Relaxed structures: P63mc GaN(0001)A on P63/mmc InGaO3(0001)

4 cells of GaN(0001)A on 4 of InGaO3(0001), with [1-210] along [11-20]; the film is strained by +4.4% and +4.4% in the plane and −2.1% along its normal. The learned potential PET-MAD placed the film on the substrate, for up to three pairs of terminations. DFT then relaxed up to 6 Å on each side of the interface, with the rest of the substrate held and the rest of the film rigid, and the same atoms of each slab alone.

The strained slab of P63mc GaN(0001)A alone (36 Ga and 36 N atoms), relaxed in r2SCAN+rVV10:
72
Lattice="-6.643 0 0 3.3215 -5.753 0 0 0 35.84" pbc="T T F"
N 0.483 -1.759 6.925
Ga -4.703 -2.6 7.975
Ga -0.974 -2.6 7.975
Ga -6.16 -0.077 7.975
N -2.838 -3.677 8.379
Ga 0.483 -5.594 8.585
N 0.483 -3.735 8.78
N -4.448 -0.771 8.78
N -1.229 -0.77 8.78
Ga -2.838 -3.676 10.458
Ga 0.483 -3.653 10.714
Ga -4.519 -0.812 10.714
Ga -1.157 -0.812 10.714
N -2.838 -5.57 11.222
N -4.479 -2.729 11.222
N -1.198 -2.729 11.222
N 0.483 -5.594 11.256
Ga -2.838 -5.594 13.188
Ga 0.483 -5.594 13.188
Ga -4.499 -2.717 13.188
Ga -1.178 -2.717 13.188
N -2.839 -3.676 13.764
N 0.483 -3.676 13.764
N -4.499 -0.8 13.764
N -1.178 -0.8 13.764
Ga -2.839 -3.677 15.726
Ga 0.483 -3.677 15.726
Ga -4.5 -0.8 15.726
Ga -1.178 -0.8 15.726
N -2.838 -5.594 16.302
N 0.483 -5.594 16.302
N -4.499 -2.717 16.302
N -1.178 -2.717 16.302
Ga -2.838 -5.594 18.263
Ga 0.483 -5.594 18.263
Ga -4.499 -2.717 18.263
Ga -1.178 -2.717 18.263
N -2.839 -3.676 18.839
N 0.483 -3.676 18.839
N -4.499 -0.8 18.839
N -1.178 -0.8 18.839
Ga -2.839 -3.677 20.801
Ga 0.483 -3.677 20.801
Ga -4.5 -0.8 20.801
Ga -1.178 -0.8 20.801
N -2.838 -5.594 21.377
N 0.483 -5.594 21.377
N -4.499 -2.717 21.377
N -1.178 -2.717 21.377
Ga -2.838 -5.594 23.338
Ga 0.483 -5.594 23.338
Ga -4.499 -2.717 23.338
Ga -1.178 -2.717 23.338
N -2.839 -3.676 23.914
N 0.483 -3.676 23.914
N -4.499 -0.8 23.914
N -1.178 -0.8 23.914
Ga -2.839 -3.712 25.868
Ga 0.482 -3.676 25.868
Ga -4.531 -0.782 25.867
Ga -1.146 -0.781 25.868
N -2.838 -5.593 26.418
N 0.483 -5.572 26.448
N -4.518 -2.727 26.449
N -1.159 -2.728 26.448
Ga -2.837 -5.593 28.431
Ga -4.226 -2.56 28.367
Ga -1.441 -2.564 28.369
Ga -2.836 -0.15 28.366
N -2.836 -3.7 28.896
N -4.518 -0.786 28.899
N -1.154 -0.787 28.895

The interface (48 Ga, 12 In, 36 N and 36 O atoms), relaxed in r2SCAN+rVV10:
132
Lattice="-6.643 0 0 3.3215 -5.753 0 0 0 57.6" pbc="T T F"
O -2.057 -3.109 7.195
O -3.718 -0.233 7.195
Ga -1.288 -4.582 7.896
Ga -2.949 -1.706 7.896
O -1.617 -4.769 9.677
O -3.278 -1.892 9.677
O 1.619 -4.818 9.76
O -0.042 -1.941 9.76
In 1.618 -2.9 10.715
In -0.043 -0.024 10.715
In 0.03 -5.734 10.872
In -1.631 -2.858 10.872
O -3.312 -3.828 11.802
O -4.972 -0.952 11.802
O -0.011 -3.84 11.879
O -1.672 -0.963 11.879
Ga -3.322 -3.835 13.796
Ga 0 -3.835 13.796
O -1.661 -2.877 13.796
O 1.661 -2.877 13.796
Ga -4.982 -0.959 13.796
Ga -1.661 -0.959 13.796
O -3.322 0 13.796
O 0 0 13.796
O -3.322 -3.835 15.751
O 0 -3.835 15.751
O -4.982 -0.959 15.751
O -1.661 -0.959 15.751
In -1.661 -2.877 16.803
In 1.661 -2.877 16.803
In -3.322 0 16.803
In 0 0 16.803
O -1.661 -4.794 17.854
O 1.661 -4.794 17.854
O -3.322 -1.918 17.854
O 0 -1.918 17.854
Ga -1.661 -4.794 19.809
Ga 1.661 -4.794 19.809
O -1.661 -2.877 19.809
O 1.661 -2.877 19.809
Ga -3.322 -1.918 19.809
Ga 0 -1.918 19.809
O -3.322 0 19.809
O 0 0 19.809
O 1.572 -4.738 21.708
O -1.626 -4.831 21.758
O 0.023 -1.937 21.775
O -3.291 -1.931 21.868
In 3.259 -5.728 22.422
In 1.648 -2.906 22.923
In -0.052 -5.748 22.976
In -1.658 -2.86 22.962
O -3.291 -4.086 23.832
O -0.054 -3.815 23.848
O -1.552 -0.67 23.894
O -4.601 -1.284 24.29
Ga 2.485 -5.124 25.151
O 1.689 -3.703 25.985
Ga -5.033 -1.746 26.088
O 0.06 -0.649 26.06
Ga 1.242 -3.938 27.833
Ga -0.433 -0.983 27.868
Ga -2.021 -3.859 28.015
N -5.403 -1.995 28.053
N -0.397 -4.761 28.226
N -1.971 -2.001 28.222
N -3.7 -4.816 28.328
Ga -0.347 -4.842 30.149
Ga -5.263 -1.908 30.066
Ga -2.03 -1.922 30.149
Ga -3.684 -4.816 30.275
N 1.307 -3.828 30.732
N -3.662 -0.977 30.747
N -0.323 -0.994 30.726
N -2.014 -3.857 30.752
Ga -2.006 -3.854 32.699
Ga 1.316 -3.854 32.699
Ga -3.667 -0.977 32.699
Ga -0.345 -0.977 32.699
N -3.667 -4.813 33.275
N -0.345 -4.813 33.275
N -5.327 -1.936 33.275
N -2.006 -1.936 33.275
Ga -3.667 -4.813 35.236
Ga -0.345 -4.813 35.236
Ga -5.328 -1.937 35.236
Ga -2.006 -1.937 35.236
N -2.006 -3.854 35.812
N 1.316 -3.854 35.812
N -3.667 -0.977 35.812
N -0.345 -0.977 35.812
Ga -2.006 -3.854 37.773
Ga 1.316 -3.854 37.773
Ga -3.667 -0.977 37.773
Ga -0.345 -0.977 37.773
N -3.667 -4.813 38.349
N -0.345 -4.813 38.349
N -5.327 -1.936 38.349
N -2.006 -1.936 38.349
Ga -3.667 -4.813 40.311
Ga -0.345 -4.813 40.311
Ga -5.328 -1.937 40.311
Ga -2.006 -1.937 40.311
N -2.006 -3.854 40.887
N 1.316 -3.854 40.887
N -3.667 -0.977 40.887
N -0.345 -0.977 40.887
Ga -2.006 -3.854 42.848
Ga 1.316 -3.854 42.848
Ga -3.667 -0.977 42.848
Ga -0.345 -0.977 42.848
N -3.667 -4.813 43.424
N -0.345 -4.813 43.424
N -5.327 -1.936 43.424
N -2.006 -1.936 43.424
Ga -3.668 -4.818 45.418
Ga -0.346 -4.812 45.39
Ga -5.333 -1.934 45.419
Ga -2.002 -1.934 45.419
N -1.995 -3.861 45.915
N 1.304 -3.861 45.915
N -3.667 -0.964 45.913
N -0.346 -0.977 45.902
Ga -2.049 -3.827 47.921
Ga 1.361 -3.827 47.922
Ga -3.667 -1.03 47.919
Ga -0.346 -0.976 47.954
N -3.665 -4.817 48.275
N -5.333 -1.933 48.273
N -2.001 -1.933 48.273
N -0.344 -4.814 48.467
Ga -0.35 -4.815 50.388

The strained slab of P63mc GaN(0001)A alone (36 Ga and 36 N atoms), relaxed in r2SCAN+rVV10:
72
Lattice="-6.643 0 0 3.3215 -5.753 0 0 0 35.84" pbc="T T F"
Ga -1.955 -3.828 6.719
Ga 1.273 -3.831 6.719
Ga -0.344 -1.038 6.72
N -3.663 -4.817 6.917
N -0.342 -4.745 6.937
N -5.386 -1.976 6.937
N -1.944 -1.974 6.937
Ga -0.342 -4.864 8.868
Ga -5.284 -1.917 8.868
Ga -2.043 -1.917 8.867
Ga -3.663 -4.817 8.986
N -2.009 -3.862 9.467
N 1.326 -3.862 9.467
N -3.664 -0.982 9.495
N -0.342 -0.974 9.467
Ga -2.002 -3.858 11.437
Ga 1.319 -3.858 11.437
Ga -3.663 -0.982 11.437
Ga -0.342 -0.982 11.437
N -3.663 -4.817 12.013
N -0.342 -4.817 12.013
N -5.324 -1.941 12.013
N -2.002 -1.941 12.013
Ga -3.664 -4.817 13.975
Ga -0.342 -4.817 13.975
Ga -5.324 -1.941 13.975
Ga -2.003 -1.941 13.975
N -2.002 -3.858 14.551
N 1.319 -3.858 14.551
N -3.663 -0.982 14.551
N -0.341 -0.982 14.551
Ga -2.002 -3.858 16.512
Ga 1.319 -3.858 16.512
Ga -3.663 -0.982 16.512
Ga -0.342 -0.982 16.512
N -3.663 -4.817 17.088
N -0.342 -4.817 17.088
N -5.324 -1.941 17.088
N -2.002 -1.941 17.088
Ga -3.664 -4.817 19.05
Ga -0.342 -4.817 19.05
Ga -5.324 -1.941 19.05
Ga -2.003 -1.941 19.05
N -2.002 -3.858 19.626
N 1.319 -3.858 19.626
N -3.663 -0.982 19.626
N -0.341 -0.982 19.626
Ga -2.002 -3.858 21.587
Ga 1.319 -3.858 21.587
Ga -3.663 -0.982 21.587
Ga -0.342 -0.982 21.587
N -3.663 -4.817 22.163
N -0.342 -4.817 22.163
N -5.324 -1.941 22.163
N -2.002 -1.941 22.163
Ga -0.342 -4.817 24.129
Ga -3.664 -4.823 24.157
Ga -5.33 -1.938 24.157
Ga -1.998 -1.938 24.157
N -0.343 -0.982 24.64
N -1.992 -3.866 24.654
N 1.307 -3.865 24.654
N -3.664 -0.968 24.652
Ga -2.045 -3.831 26.66
Ga 1.364 -3.832 26.66
Ga -3.663 -1.034 26.658
Ga -0.342 -0.98 26.693
N -3.662 -4.821 27.014
N -5.329 -1.938 27.011
N -1.997 -1.937 27.012
N -0.34 -4.818 27.205
Ga -0.347 -4.819 29.127
